Relaxed surfaces of RbNaLi6Si8O20 (P2/m)

Miller indices refer to the conventional cell with roughly a = 5.1 Å, b = 9.0 Å, c = 10.2 Å, beta = 101.4°. A slab's termination, or an adsorbate's site, needn't be the most stable one. Unless it was free, the lattice is the bulk crystal's, which may come from another functional.

A (001) slab (12 Li, 2 Na, 40 O, 2 Rb and 16 Si atoms), relaxed in r2SCAN+rVV10 with the first 42 atoms held:
72
Lattice="5.076 0 0 0 9.0443 0 0 0 35.7301" pbc="T T F"
Li 4.074 0 12.908
Li 1.536 1.911 12.908
Li 4.074 2.587 12.908
Li 1.536 4.522 12.908
Li 4.074 6.458 12.908
Li 1.536 7.133 12.908
O 3.068 1.393 13.99
O 0.544 3.108 13.979
O 0.544 5.936 13.979
O 3.068 7.651 13.99
Si 3.046 1.464 15.564
Si 0.508 3.037 15.552
Si 0.508 6.008 15.552
Si 3.046 7.58 15.564
O 1.623 2.003 16.2
O 4.172 2.488 16.177
O 0.738 4.522 16.237
O 4.172 6.557 16.177
O 1.623 7.041 16.2
O 3.332 0 16.277
Na 0.534 0 17.865
Rb 3.072 4.522 17.865
O 2.813 0 19.453
O 4.522 2.003 19.531
O 0.331 4.522 19.493
O 4.522 7.041 19.531
O 1.973 2.488 19.553
O 1.973 6.557 19.553
Si 3.098 1.464 20.166
Si 0.561 3.037 20.178
Si 0.561 6.008 20.178
Si 3.098 7.58 20.166
O 3.077 1.393 21.74
O 3.077 7.651 21.74
O 0.525 3.108 21.752
O 0.525 5.936 21.752
Li 2.071 0 22.823
Li 4.609 1.911 22.823
Li 2.071 2.587 22.823
Li 4.609 4.522 22.823
Li 2.071 6.458 22.823
Li 4.609 7.133 22.823
Rb 0.009 4.522 8.189
O 4.973 0 9.533
O 2.461 4.522 9.542
O 1.328 2.201 9.597
O 3.902 2.4 9.613
O 3.902 6.644 9.613
O 1.328 6.843 9.597
Si 0.017 1.459 10.242
Si 0.017 7.585 10.242
Si 2.554 3.034 10.267
Si 2.554 6.01 10.267
O 5.075 1.403 11.82
O 2.534 3.119 11.838
O 2.534 5.926 11.838
O 5.075 7.641 11.82
O 1.073 1.393 23.896
O 3.61 3.108 23.906
O 3.61 5.936 23.906
O 1.073 7.651 23.896
Si 1.047 1.487 25.467
Si 3.58 3.06 25.484
Si 3.58 5.984 25.484
Si 1.047 7.557 25.467
O 4.677 1.962 26.088
O 2.192 2.446 26.113
O 2.192 6.598 26.113
O 4.677 7.082 26.088
O 1.304 0 26.179
O 3.844 4.522 26.166
Na 3.583 0 26.867

A (111) slab (18 Li, 3 Na, 60 O, 3 Rb and 24 Si atoms), relaxed in r2SCAN+rVV10 with the first 36 atoms held:
108
Lattice="10.3714 0 0 3.4649 11.68 0 0 0 25.9228" pbc="T T F"
O 8.995 8.468 11.73
Si 7.578 9.321 11.71
Si 12.745 9.337 11.708
O 3.782 8.476 11.792
Li 3.637 0.66 11.887
Li 8.802 0.666 11.877
O 10.499 4.417 12.038
O 5.346 4.433 12.055
O 5.171 1.734 12.21
O 10.331 1.723 12.205
O 6.411 8.265 12.203
O 11.575 8.297 12.195
O 12.825 10.67 12.542
O 7.651 10.649 12.555
Si 4.965 8.568 12.942
Si 10.132 8.563 12.926
Si 5.119 3.098 12.996
Si 10.286 3.093 12.981
Rb 2.44 5.831 12.961
Na 7.626 5.831 12.961
Li 4.172 11.671 12.961
Li 9.358 11.671 12.961
O 2.426 0.991 13.38
O 7.6 1.013 13.367
O 3.676 3.365 13.728
O 8.84 3.397 13.719
O 4.92 9.938 13.717
O 10.08 9.928 13.713
O 4.752 7.244 13.885
O 9.905 7.228 13.868
Li 6.449 10.995 14.046
Li 11.614 11.002 14.036
O 1.098 3.185 14.131
Si 2.506 2.325 14.215
Si 7.673 2.341 14.213
O 6.256 3.193 14.193
O 6.388 11.03 8.029
O 11.589 11.057 8.017
Li 11.212 3.544 8.121
Li 6.059 3.579 8.142
O 2.258 4.611 8.284
O 7.48 4.646 8.331
O 1.67 1.888 8.411
O 6.846 1.891 8.435
O 2.358 7.336 8.581
Li 3.184 3.168 8.722
Li 8.353 3.154 8.709
Si 1.885 0.404 8.817
Si 7.061 0.397 8.816
O 8.043 7.286 8.768
Rb 4.956 8.183 8.794
Na 10.285 7.77 8.957
O 3.847 11.406 9.143
O 9.03 11.395 9.134
Si 2.253 5.907 9.211
Si 7.561 5.901 9.318
Si 7.456 10.981 9.309
Si 12.636 10.986 9.305
O 9.981 3.51 9.574
O 4.831 3.558 9.586
O 3.013 0.421 10.108
O 8.179 0.398 10.119
O 11.143 5.895 10.057
O 6.036 5.963 10.058
O 7.308 9.624 10.118
O 12.544 9.615 10.103
Li 10.777 2.107 10.376
Li 5.641 2.158 10.388
O 3.444 5.632 10.424
Si 10.021 4.819 10.517
Si 4.897 4.892 10.492
O 8.532 5.458 10.662
O 6.719 6.204 15.261
Si 5.23 6.842 15.406
Si 10.354 6.769 15.431
O 11.807 6.029 15.499
Li 9.61 9.503 15.535
Li 4.474 9.554 15.547
O 2.707 2.046 15.82
O 7.943 2.037 15.805
O 12.238 11.24 15.815
O 7.072 11.264 15.804
O 9.215 5.698 15.865
O 4.108 5.767 15.866
O 10.42 8.104 16.337
O 5.27 8.151 16.349
Si 2.616 0.676 16.618
Si 7.795 0.68 16.613
Si 7.69 5.76 16.605
Si 2.627 5.754 16.712
O 1.032 0.255 16.78
O 6.221 0.267 16.789
Na 4.966 3.892 16.966
Rb 10.295 3.478 17.128
Si 8.19 11.264 17.107
Si 13.366 11.257 17.105
O 7.208 4.376 17.155
Li 6.898 8.508 17.214
Li 12.067 8.494 17.201
O 2.522 4.326 17.342
O 3.209 9.773 17.512
O 8.405 9.77 17.488
O 2.621 7.05 17.639
O 7.771 7.016 17.592
Li 4.039 8.118 17.802
Li 9.192 8.083 17.781
O 3.662 0.604 17.906
O 8.863 0.631 17.893

A (130) slab (30 Li, 5 Na, 100 O, 5 Rb and 40 Si atoms), relaxed in r2SCAN+rVV10 with the first 60 atoms held:
180
Lattice="10.1155 0 0 -3.0163 17.4526 0 0 0 28.5793" pbc="T T F"
Li 3.55 5.393 12.163
Li 2.041 14.106 12.184
O 6.759 5.975 12.624
O 4.307 7.128 12.609
O 2.785 15.854 12.633
O 5.227 14.69 12.654
O 4.796 4.122 12.793
Si 5.854 7.34 12.821
O 3.302 12.827 12.804
Si 4.334 16.053 12.837
Si 6.345 4.395 12.875
Si 4.849 13.113 12.894
Rb 9.11 1.912 13.107
Na 7.602 10.638 13.107
Si 0.239 8.163 13.319
Si -1.257 16.881 13.339
Si 0.754 5.223 13.376
O 1.787 8.449 13.409
Si -0.766 13.936 13.393
O 0.292 17.154 13.421
O 2.303 5.423 13.581
O -0.138 6.586 13.56
O 0.781 14.148 13.604
O -1.671 15.301 13.59
Li 3.047 7.17 14.03
Li 1.539 15.884 14.051
O 6.971 3.935 14.332
O 6.232 7.857 14.33
Li 3.55 4.039 14.396
O -0.665 8.969 14.438
O 5.491 12.714 14.365
O -1.408 12.817 14.427
Li 2.041 12.766 14.396
O 4.748 16.562 14.354
O 0.867 0.222 14.462
O 0.128 4.144 14.459
Li 2.544 9.648 14.741
Li 4.052 0.909 14.762
O 7.237 1.493 15.232
O 4.796 2.656 15.211
O 5.754 10.23 15.202
O 3.302 11.384 15.187
Si 6.345 2.856 15.416
O 3.791 8.377 15.371
Si 4.849 11.595 15.399
O 2.296 17.083 15.383
Si 5.339 8.651 15.453
Si 3.844 17.368 15.473
Rb 8.105 6.167 15.685
Na 6.596 14.893 15.685
Si 0.754 3.683 15.917
Si -0.766 12.418 15.898
Si 1.245 0.739 15.971
O 2.303 3.957 15.999
Si -0.251 9.478 15.955
O 0.781 12.704 15.988
O -1.144 10.841 16.138
O 2.792 0.95 16.183
O 0.34 2.104 16.168
O 1.298 9.678 16.159
O 2.51 8.903 8.031
Rb 7.933 11.02 7.96
O 4.317 0.054 8.239
Li 2.81 16.204 8.321
O 3.655 5.716 8.392
O 2.259 14.248 8.445
Na 9.532 2.946 8.473
Li 4.33 7.607 8.599
Li 5.23 4.786 8.741
Li 3.963 13.293 8.77
O 1.054 4.512 9.107
O 6.375 7.817 9.142
O 6.064 12.891 9.13
Li 5.227 1.476 9.152
Si 1.562 8.476 9.181
O -0.112 8.812 9.211
O -0.438 13.298 9.168
O 4.283 16.783 9.214
Si 2.402 5.539 9.309
Li 3.435 10.094 9.255
O -1.398 17.431 9.258
O 8.139 4.376 9.408
Si 1.02 14.164 9.387
Si 0.279 17.142 9.357
O 5.723 3.23 9.566
O 1.713 6.954 9.753
O 3.899 11.738 9.9
O 0.486 15.617 9.936
O 8.039 1.791 10.012
O 6.284 10.394 10.039
Si 7.251 3.281 10.127
Na 7.981 6.506 10.2
Si 5.493 11.848 10.191
O 4.221 8.752 10.265
Si 5.823 8.801 10.271
Rb 6.788 15.269 10.254
Si 7.249 0.341 10.437
O 1.092 2.333 10.634
O 1.695 9.539 10.559
Si 1.675 0.82 10.688
O 3.313 0.777 10.675
Si 1.234 3.957 10.674
O 2.745 4.63 10.698
Si 0.054 9.551 10.677
O -0.565 11.058 10.722
Si -0.325 12.66 10.693
O 1.27 13.15 10.758
O 5.808 0.854 10.921
Li 2.77 11.843 11.315
Li 5.028 2.619 11.392
O 7.143 3.508 11.761
Li 3.14 8.402 11.823
O 6.475 8.449 11.765
O 5.731 12.257 11.786
O 5.002 17.118 11.755
O 0.364 4.551 11.874
O -0.485 8.672 11.892
O -1.167 13.35 11.856
O -1.944 17.419 11.9
Li 1.666 17.278 12.028
Li 3.47 2.635 16.517
Li 1.965 11.358 16.494
O 6.001 8.046 16.837
O 4.542 16.743 16.83
O 6.723 3.528 16.877
O -0.107 4.583 16.937
O 5.218 12.268 16.865
O -1.664 13.37 16.863
O -2.395 16.99 16.888
O -0.86 8.346 16.957
Li 2.402 8.365 16.993
Li 0.881 17.157 17.121
Li 1.303 13.694 17.59
Li 2.745 4.997 17.662
O 4.289 3.615 17.937
O 2.793 12.334 17.922
Si 5.878 4.12 18.128
O 6.064 5.728 18.111
O 3.766 7.132 18.058
Si 5.416 7.212 18.094
Si 4.382 12.838 18.125
O 2.321 15.934 18.149
Si 3.972 15.962 18.126
O 4.56 14.449 18.158
O 1.313 7.809 18.372
Si -0.287 7.868 18.479
Si -1.528 13.638 18.534
Si -1.878 16.632 18.464
O -0.273 16.674 18.487
Si -0.052 4.838 18.599
O 3.467 9.763 18.633
O 5.034 1.085 18.668
O -0.836 6.3 18.673
O -2.366 15.059 18.666
O 0.059 13.793 18.878
O 1.52 4.965 19.017
Si 2.973 11.221 19.234
Si 4.482 2.528 19.265
O -0.617 3.588 19.385
Si 3.685 8.287 19.361
O -2.017 12.402 19.382
O 4.031 16.935 19.448
Si 2.333 17.108 19.439
O 0.599 0.234 19.519
Na 8.881 1.476 19.492
O 5.383 8.098 19.466
O 4.446 12.016 19.544
O 5.939 3.346 19.571
O -0.715 8.853 19.645
Li 0.43 15.408 19.691
Li 1.791 6.611 19.794
Li -0.046 12.067 19.803
Li 1.417 3.253 19.896
Li 2.567 0.501 20.082
O 3.176 2.382 20.098
O 1.678 11.127 20.093
Li 1.102 9.222 20.19
Rb 7.116 10.172 20.286
O 2.818 7.999 20.614
O 1.438 16.758 20.649

A (021) slab (18 Li, 3 Na, 60 O, 3 Rb and 24 Si atoms), relaxed in r2SCAN+rVV10 with the first 38 atoms held:
108
Lattice="5.076 0 0 -1.0688 21.7952 0 0 0 28.2433" pbc="T T F"
Li 3.54 10.14 12.064
Li 3.005 21.038 12.064
Si 0.026 2.267 12.294
Si -0.508 13.162 12.319
O 1.449 3.069 12.521
O 0.904 13.959 12.559
O 0.004 0.805 12.883
O -0.544 11.701 12.906
O 3.977 3.249 12.971
O 3.453 14.181 12.99
O 2.742 7.111 13.446
O 2.263 17.972 13.463
Si 2.564 2.908 13.73
Si 2.03 13.826 13.744
Li 1.536 0.036 13.803
O 2.547 9.752 13.795
Li 1.002 10.943 13.825
O 1.999 20.631 13.781
Rb 0 5.63 14.122
Na -0.534 16.527 14.122
Li 4.074 0.316 14.418
O 2.529 1.507 14.448
Li 3.54 11.224 14.44
Si 2.512 8.351 14.513
O 2.008 12.423 14.462
Si 1.978 19.228 14.499
O 2.334 4.149 14.797
O 1.744 15.082 14.781
O 1.099 8.01 15.272
O 0.554 18.874 15.253
O -0.525 21.353 15.337
O -0.004 10.454 15.36
O 3.627 8.19 15.722
O 3.103 19.096 15.684
Si -0.026 8.992 15.949
Si -0.561 19.892 15.925
Li 1.536 1.119 16.179
Li 1.002 12.017 16.179
O 2.301 9.56 8.328
Li 0.555 18.784 8.318
O 1.546 20.458 8.349
O 4.089 1.022 8.378
O 3.56 12.156 8.361
Si 2.754 0.184 8.555
Si 2.516 10.962 8.947
O 1.571 1.131 9.011
Li 1.383 8.385 9.444
O 1.104 11.734 9.38
O -0.259 16.036 9.411
O -0.097 7.424 9.539
Li 3.693 8.659 9.54
Si -0.476 11.991 9.641
Si 0.064 0.947 9.678
O 0.278 4.697 9.745
O -0.61 18.657 9.659
Li 2.981 19.717 9.728
Rb 2.08 14.693 9.775
O 3.675 10.746 10.223
Na 2.415 4.22 10.272
O 3.889 21.299 10.3
Si -0.057 6.083 10.406
Si -0.626 17.194 10.39
Li 0.217 19.98 10.634
O 4.819 2.152 10.671
O -0.644 13.214 10.673
O 2.565 8.445 11.058
O 2.953 17.021 11.103
O 1.909 19.467 11.218
O 3.561 5.95 11.255
O 1.019 6.341 11.684
O 0.378 17.347 11.742
Si 2.476 7.046 11.803
Si 1.883 17.986 11.857
Si 2.61 4.135 16.424
Si 2.178 15.148 16.383
O 3.676 15.822 16.367
O 4.142 4.672 16.579
O 1.12 16.222 16.99
O 2.535 2.667 17.073
O 2.113 13.737 17.126
O 1.565 5.176 17.151
Li 4.308 2.312 17.626
O 0.176 8.885 17.577
O -0.339 20.047 17.57
Si -0.379 16.024 17.719
O 0.538 0.924 17.929
Si 0.057 5.003 17.897
Na 2.805 7.282 17.859
O 0.93 11.352 17.997
O -0.365 14.651 18.538
O -0.703 17.347 18.506
Si -0.619 21.272 18.547
Li 1.504 2.446 18.587
Si 0.002 10.115 18.615
Li 0.981 13.5 18.634
Rb 1.91 18.235 18.638
O 0.095 3.593 18.725
O 4.599 6.219 18.708
Li 3.275 13.664 18.658
O 3.489 10.35 18.836
Si 2.092 11.149 19.274
O 3.012 21.073 19.345
Si 2.885 0.237 19.723
O 0.48 21.188 19.808
O 2.972 1.76 19.931
O 1.033 9.991 19.898
O 2.341 12.564 19.851
Li 3.928 3.46 19.999

A (11-1) slab (18 Li, 3 Na, 60 O, 3 Rb and 24 Si atoms), relaxed in r2SCAN+rVV10 with the first 42 atoms held:
108
Lattice="10.3714 0 0 -1.5037 10.2707 0 0 0 28.9604" pbc="T T F"
O 5.431 2.836 12.183
Si -0.085 8.996 12.223
Si 5.119 9.011 12.23
Si 3.984 3.584 12.464
Si 9.151 3.569 12.457
O 3.676 9.728 12.534
O 8.84 9.744 12.504
O -0.04 7.495 12.697
O 5.171 7.505 12.693
O 1.098 9.9 12.94
O 6.256 9.951 12.976
Li 8.802 6.534 13.246
Li 3.637 6.537 13.258
Si 2.506 9.376 13.627
Si 7.673 9.385 13.614
O 2.426 7.856 14.033
O 7.6 7.861 14.009
O 8.925 3.348 14.076
O 3.771 3.372 14.076
Rb 1.459 1.732 14.48
Na 6.645 1.732 14.48
Li 0.707 6.867 14.48
Li 5.893 6.867 14.48
O 4.365 0.116 14.885
O 9.518 0.093 14.885
O 9.36 5.879 14.927
O 4.186 5.874 14.951
Si 4.113 4.35 15.347
Si 9.28 4.359 15.333
Li 2.984 7.201 15.714
Li 8.149 7.198 15.702
O 0.317 3.834 16.021
O 5.53 3.784 15.984
O 1.455 6.24 16.263
O 6.616 6.229 16.268
O 8.11 4.007 16.426
O 2.946 3.991 16.456
Si 2.635 10.166 16.503
Si 7.802 10.151 16.496
Si 1.5 4.738 16.737
Si 6.667 4.724 16.73
O 7.859 0.628 16.778
O 2.268 6.19 8.065
O 0.921 8.57 8.242
Si 2.262 7.705 8.257
O 6.09 8.369 8.253
Si 7.461 7.585 8.412
O 7.557 6.059 8.454
O 3.501 8.653 8.6
O 8.665 8.607 8.652
Li 0.832 5.264 8.97
Li 6.127 4.83 9.144
Si 4.885 8.107 9.378
Si -0.255 8.188 9.363
O 6.114 2.847 9.589
O 4.709 6.594 9.744
O -0.267 6.659 9.721
O 1.153 2.022 9.8
Rb 3.988 0.979 9.937
Li 3.214 5.415 10.315
Li 8.404 5.554 10.418
O 1.479 4.637 10.553
O 5.271 9.137 10.575
O 0.068 9.186 10.587
Na 9.686 1.041 10.69
Si 1.399 3.071 10.946
Si 6.556 3.322 11.034
O 6.725 4.924 10.984
Li 0.356 5.973 11.475
Li 5.411 6.072 11.504
O 7.996 2.697 11.659
O 2.8 2.695 11.78
O 3.909 5.098 12.024
O 9.208 5.09 12.046
O 0.202 2.826 12.114
O 2.717 0.638 16.846
O 2.578 8.645 16.914
O 7.877 8.637 16.937
O 0.118 0.769 17.18
O 5.293 0.767 17.301
Li 6.375 7.663 17.456
Li 1.059 7.762 17.485
Si 6.733 0.142 17.926
Si 1.519 0.393 18.015
O 5.061 8.81 17.977
Na 3.604 2.423 18.271
O 1.347 4.549 18.373
O 6.515 4.598 18.386
O -0.064 9.098 18.407
Li 3.382 8.181 18.542
Li 8.572 8.32 18.646
Rb 9.302 2.485 19.023
O 1.765 1.442 19.161
O 1.682 7.076 19.239
O 7.077 7.141 19.216
O 7.176 0.617 19.371
Si 1.67 5.547 19.598
Si 6.901 5.628 19.583
Li 5.659 8.905 19.816
Li 0.582 8.471 19.99
O 3.121 5.127 20.308
O 8.285 5.082 20.361
Si 4.325 6.149 20.548
O 4.23 7.676 20.507
O 0.494 5.165 20.718
O 5.696 5.366 20.707
Si -0.848 6.03 20.704
O -0.853 7.545 20.895

A (13-1) slab (30 Li, 5 Na, 100 O, 5 Rb and 40 Si atoms), relaxed in r2SCAN+rVV10 with the first 64 atoms held:
180
Lattice="10.3802 0 0 4.5073 17.1283 0 0 0 27.9866" pbc="T T F"
Si 11.18 8.019 11.743
Si 10.416 5.133 11.8
Li 8.195 7.226 11.776
Si 12.682 13.683 11.816
Li 10.449 15.777 11.797
Si 13.421 16.575 11.763
O 9.682 8.47 11.94
O 11.929 17.037 11.966
O 8.924 5.52 12.125
O 11.184 14.059 12.134
O 5.025 7.934 12.325
O 5.948 11.743 12.334
O 7.297 16.468 12.343
O 3.748 3.214 12.356
O 11.139 4.363 13.07
O 12.098 8.238 13.084
O 13.447 12.962 13.092
O 14.37 16.771 13.101
O 5.963 2.057 13.302
O 8.21 10.646 13.293
O 7.466 7.668 13.46
O 9.713 16.235 13.487
Si 4.471 2.444 13.626
Li 8.946 8.928 13.63
Si 6.713 11.022 13.61
Li 6.693 0.351 13.651
Si 5.974 8.13 13.664
Si 8.215 16.686 13.683
O 12.868 10.538 13.944
O 3.522 1.157 14.043
O 10.595 1.971 13.979
Rb 3.005 5.847 13.993
Li 8.195 5.847 13.993
O 5.795 9.723 14.007
Na 5.259 14.411 13.993
Li 10.449 14.411 13.993
Si 10.416 3.564 14.323
Li 9.697 11.343 14.336
Si 12.682 12.137 14.303
Si 9.677 0.672 14.376
Li 7.444 2.766 14.357
Si 11.919 9.251 14.36
O 8.924 4.026 14.526
O 11.184 12.587 14.5
O 8.18 1.048 14.694
O 10.427 9.637 14.685
O 4.292 3.457 14.903
O 5.251 7.331 14.916
O 6.527 12.052 14.885
O 7.45 15.86 14.894
O 2.262 8.48 15.631
O 13.6 12.355 15.644
O 11.365 3.76 15.662
O 4.57 17.08 15.652
O 7.466 6.175 15.862
O 9.713 14.764 15.853
O 6.708 3.224 16.047
O 8.968 11.785 16.021
Si 5.21 3.675 16.244
Li 8.195 4.468 16.211
Si 5.974 6.561 16.186
Si 7.476 12.247 16.224
Li 10.449 13.045 16.19
Si 8.215 15.14 16.17
O 5.551 2.358 7.941
Na 11.868 6.558 7.892
O 7.775 11.01 7.907
O 8.612 0.021 8.028
Li 6.712 0.499 7.982
O 10.499 4.915 7.996
Li 8.737 5.951 8.034
O 10.962 8.531 8.04
Li 9.008 9.044 8.031
O 12.826 13.456 8.048
Li 11.161 14.575 8.067
O 7.606 7.578 8.209
Rb 4.485 15.095 8.174
O 9.863 16.124 8.24
Li 7.191 3.109 8.575
Li 9.437 11.705 8.563
O 9.922 2.295 8.856
O 12.243 10.839 8.872
Si 9.836 3.94 9.053
Si 12.127 12.492 9.077
Si 8.894 1.027 9.219
O 8.288 4.446 9.151
Si 11.201 9.576 9.21
O 10.584 12.995 9.174
Si 4.911 2.36 9.349
Si 7.121 10.959 9.306
Si 6.638 7.942 9.372
Si 8.898 16.482 9.403
O 4.944 7.748 9.576
O 9.78 10.184 9.635
O 7.199 16.251 9.597
O 7.508 1.646 9.725
O 3.547 3.328 9.718
O 5.733 11.889 9.712
O 4.571 0.876 10.009
O 6.849 9.467 9.959
O 9.648 0.236 10.527
O 7.948 11.872 10.545
O 5.74 3.295 10.579
O 10.547 4.093 10.568
O 11.952 8.863 10.556
Na 3.479 10.448 10.637
O 12.832 12.584 10.619
O 6.78 6.805 10.672
O 9.036 15.326 10.7
Li 7.677 4.881 10.782
Li 9.945 13.45 10.785
Si 4.306 3.949 11.028
Si 5.163 6.984 11.017
Si 6.506 12.493 11.029
Si 7.423 15.501 11.046
Rb 1.493 1.74 11.173
O 4.387 5.569 11.241
O 6.596 14.115 11.276
Li 6.772 1.621 11.423
Li 9.013 10.163 11.35
O 13.612 14.973 11.448
O 11.373 6.417 11.459
O 5.017 5.277 16.528
O 7.285 13.849 16.538
Li 7.377 1.531 16.637
Li 9.618 10.073 16.564
O 1.623 6.125 16.746
O 3.921 14.707 16.711
Rb 4.517 9.954 16.814
Si 13.474 13.322 16.941
Si 11.227 4.71 16.969
Si 12.084 7.745 16.959
Si 14.391 16.33 16.958
Li 8.713 6.813 17.204
Li 10.953 15.373 17.202
Na 2.531 1.246 17.35
O 9.61 4.889 17.315
O 11.861 13.496 17.287
O 4.438 2.831 17.431
O 5.843 7.601 17.419
O 10.649 8.399 17.408
O 8.065 16.239 17.367
O 12.949 16.951 17.441
O 6.742 11.458 17.46
O 9.541 2.227 18.027
O 11.819 10.819 17.977
O 2.463 8.366 18.269
O 8.882 10.048 18.261
O 4.784 16.934 18.275
O 6.61 1.51 18.351
O 1.066 3.947 18.41
O 3.318 12.571 18.389
Si 9.751 3.752 18.614
Si 11.479 9.334 18.638
Si 11.999 12.341 18.584
Si 9.269 0.736 18.68
Si 5.189 2.118 18.777
O 8.101 7.248 18.836
Si 7.496 10.667 18.768
O 10.313 15.827 18.813
Si 6.553 7.754 18.934
Si 8.77 16.331 18.909
O 4.147 0.855 19.115
O 6.468 9.399 19.13
Li 9.198 8.585 19.411
Li 11.461 17.118 19.424
O 11.034 12.699 19.747
O 8.784 4.116 19.777
Rb 6.032 13.728 19.813
O 5.428 3.163 19.946
Li 9.736 14.248 19.92
O 8.071 15.367 19.938
Li 7.382 2.651 19.956
Li 7.653 5.744 19.953
O 5.891 6.779 19.991
O 10.839 9.336 20.046
Li 9.678 11.196 20.004
O 7.778 11.673 19.959
O 8.615 0.685 20.079
Na 4.522 5.136 20.095

A (011) slab (12 Li, 2 Na, 40 O, 2 Rb and 16 Si atoms), relaxed in r2SCAN+rVV10 with the first 34 atoms held:
72
Lattice="5.076 0 0 2.0036 13.4204 0 0 0 30.7409" pbc="T T F"
O 2.529 1.129 12.352
O 3.627 8.676 12.387
Si 5.102 3.408 12.498
O 6.175 9.019 12.73
Si 2.512 9.851 12.714
O 4.817 4.922 13.1
Li 4.074 0.689 13.459
O 5.08 2.293 13.612
O 2.547 12.967 13.796
Li 1.536 1.145 13.959
O 2.742 10.345 14.273
O 1.449 6.215 14.632
Si 5.102 5.382 14.662
Si 2.512 11.853 14.909
O 3.977 6.524 15.005
O 3.068 0.694 15.07
Li 4.074 2.433 15.37
Rb 5.076 9.143 15.37
O 5.08 4.171 15.67
O 6.175 11.761 15.736
Si 2.564 6.433 15.832
O 3.627 12.071 16.109
Si 5.05 12.903 16.079
O 2.334 7.94 16.467
Li 1.536 3.72 16.782
O 2.529 5.319 16.945
O 3.068 2.572 17.129
Li 4.074 4.176 17.281
O 5.335 13.364 17.641
Si 2.564 8.435 18.027
O 3.977 9.267 18.011
Si 3.046 1.457 18.243
O 5.62 3.736 18.389
O 1.449 9.61 18.354
O 1.64 0.209 7.913
O 4.188 0.513 8.422
Si 2.313 12.887 8.382
O 2.17 11.414 8.757
Si 2.718 0.404 9.181
Rb 5.167 5.129 9.563
O 2.386 1.875 9.78
Li 3.629 10.84 10.079
O 4.578 12.61 10.168
O 5.02 9.696 10.385
Li 6.122 11.124 10.389
O 5.415 7.092 11.134
O 3.973 3.198 11.322
Si 2.571 2.351 11.356
Si 5.069 8.593 11.521
O 1.425 3.501 11.63
O 2.547 11.047 11.66
Li 3.534 12.729 12.057
Na 2.22 6.773 12.463
Na 3.128 12.179 18.555
Li 1.525 5.482 18.667
O 1.594 1.331 19.017
O 2.53 7.251 19.091
Si 5.092 9.684 19.159
O 4.147 1.704 19.416
Si 0.49 2.495 19.372
O 4.699 11.092 19.797
Li 4.05 7.109 20.318
O 5.117 8.645 20.413
O 5.539 5.719 20.548
Li 1.44 7.395 20.636
O 0.72 3.031 20.924
Li 4.608 10.178 21.369
Si 5.442 4.479 21.524
O 2.914 6.913 21.969
O 3.984 4.398 22.311
Si 2.786 5.432 22.35
O 1.44 4.719 22.791

A (011) slab (18 Li, 3 Na, 60 O, 3 Rb and 24 Si atoms), relaxed in r2SCAN+rVV10 with the first 32 atoms held:
108
Lattice="5.076 0 0 2.0036 13.4204 0 0 0 37.4229" pbc="T T F"
O 6.175 11.761 15.736
Si 2.564 6.433 15.832
O 3.627 12.071 16.109
Si 5.05 12.903 16.079
O 2.334 7.94 16.467
Li 1.536 3.72 16.782
O 2.529 5.319 16.945
O 3.068 2.572 17.129
Li 4.074 4.176 17.281
O 5.335 13.364 17.641
Si 2.564 8.435 18.027
O 3.977 9.267 18.011
Si 3.046 1.457 18.243
O 5.62 3.736 18.389
O 1.449 9.61 18.354
Li 1.536 5.48 18.711
Na 2.538 12.19 18.711
O 2.529 7.224 19.034
O 1.623 1.35 19.069
Si 5.102 9.504 19.18
O 4.172 1.694 19.412
Si 0.508 2.526 19.396
O 4.817 11.017 19.782
Li 4.074 6.784 20.141
O 5.08 8.388 20.294
O 5.62 5.642 20.478
Li 1.536 7.24 20.641
O 0.738 3.02 20.955
Si 5.102 11.477 21.344
O 6.525 12.31 21.314
Si 5.584 4.528 21.591
O 3.977 12.619 21.687
O 1.648 0.252 7.859
Si 2.323 12.918 8.311
O 4.197 0.543 8.353
O 2.178 11.44 8.669
Si 2.734 0.425 9.122
Rb 5.179 5.126 9.615
O 2.422 1.891 9.748
Li 3.629 10.865 9.991
O 4.599 12.611 10.084
O 4.985 9.688 10.331
Li 6.109 11.122 10.296
O 5.409 7.113 11.174
Si 2.595 2.33 11.336
O 3.991 3.184 11.35
Si 5.042 8.621 11.502
O 1.439 3.457 11.64
O 2.554 11.076 11.564
Li 3.546 12.734 12.009
O 2.556 1.078 12.291
O 3.598 8.694 12.38
Si 5.125 3.369 12.529
Na 2.189 6.809 12.511
Si 2.501 9.894 12.628
O 6.139 9.128 12.686
O 4.885 4.871 13.122
Li 4.088 0.649 13.454
O 5.101 2.244 13.624
O 2.557 12.966 13.78
Li 1.561 1.11 13.933
O 2.75 10.389 14.2
Si 5.093 5.369 14.666
O 1.411 6.249 14.667
Si 2.513 11.855 14.897
O 3.942 6.501 14.957
O 3.072 0.69 15.062
Rb 5.06 9.15 15.307
Li 4.083 2.412 15.385
O 5.077 4.169 15.686
O 3.07 6.794 21.734
Rb 3.1 1.814 22.047
Li 4.057 8.535 22.051
O 4.184 4.452 22.431
O 5.075 10.271 22.359
Si 2.565 12.52 22.521
O 1.643 4.728 22.772
Si 3.051 5.593 22.75
O 0.326 0.579 23.208
Li 1.512 9.824 23.489
O 2.52 11.416 23.644
O 3.04 8.686 23.797
Li 4.057 10.275 23.968
O 3.249 6.065 24.31
O 2.134 1.714 24.682
Si 0.63 1.073 24.757
Si 2.996 7.577 24.922
O 4.649 2.302 25.058
O 5.589 9.883 25.117
Na 1.126 4.849 25.185
Li 6.604 11.603 25.375
O 1.546 7.457 25.695
Si 3.178 2.308 25.824
O 2.545 13.333 25.845
O 4.102 7.827 26.092
Si 5.523 8.62 26.072
O 2.689 3.725 26.367
O 3.197 1.339 27.133
Li 4.092 13.217 27.059
O 5.546 11.823 27.295
Li 4.549 0.06 27.389
O 5.762 9.123 27.633
Li 2.585 2.893 27.987
Si 5.447 10.572 28.254
O 2.934 13.003 28.716
O 4.001 10.489 29.059
Si 2.801 11.519 29.087
O 6.535 10.788 29.511
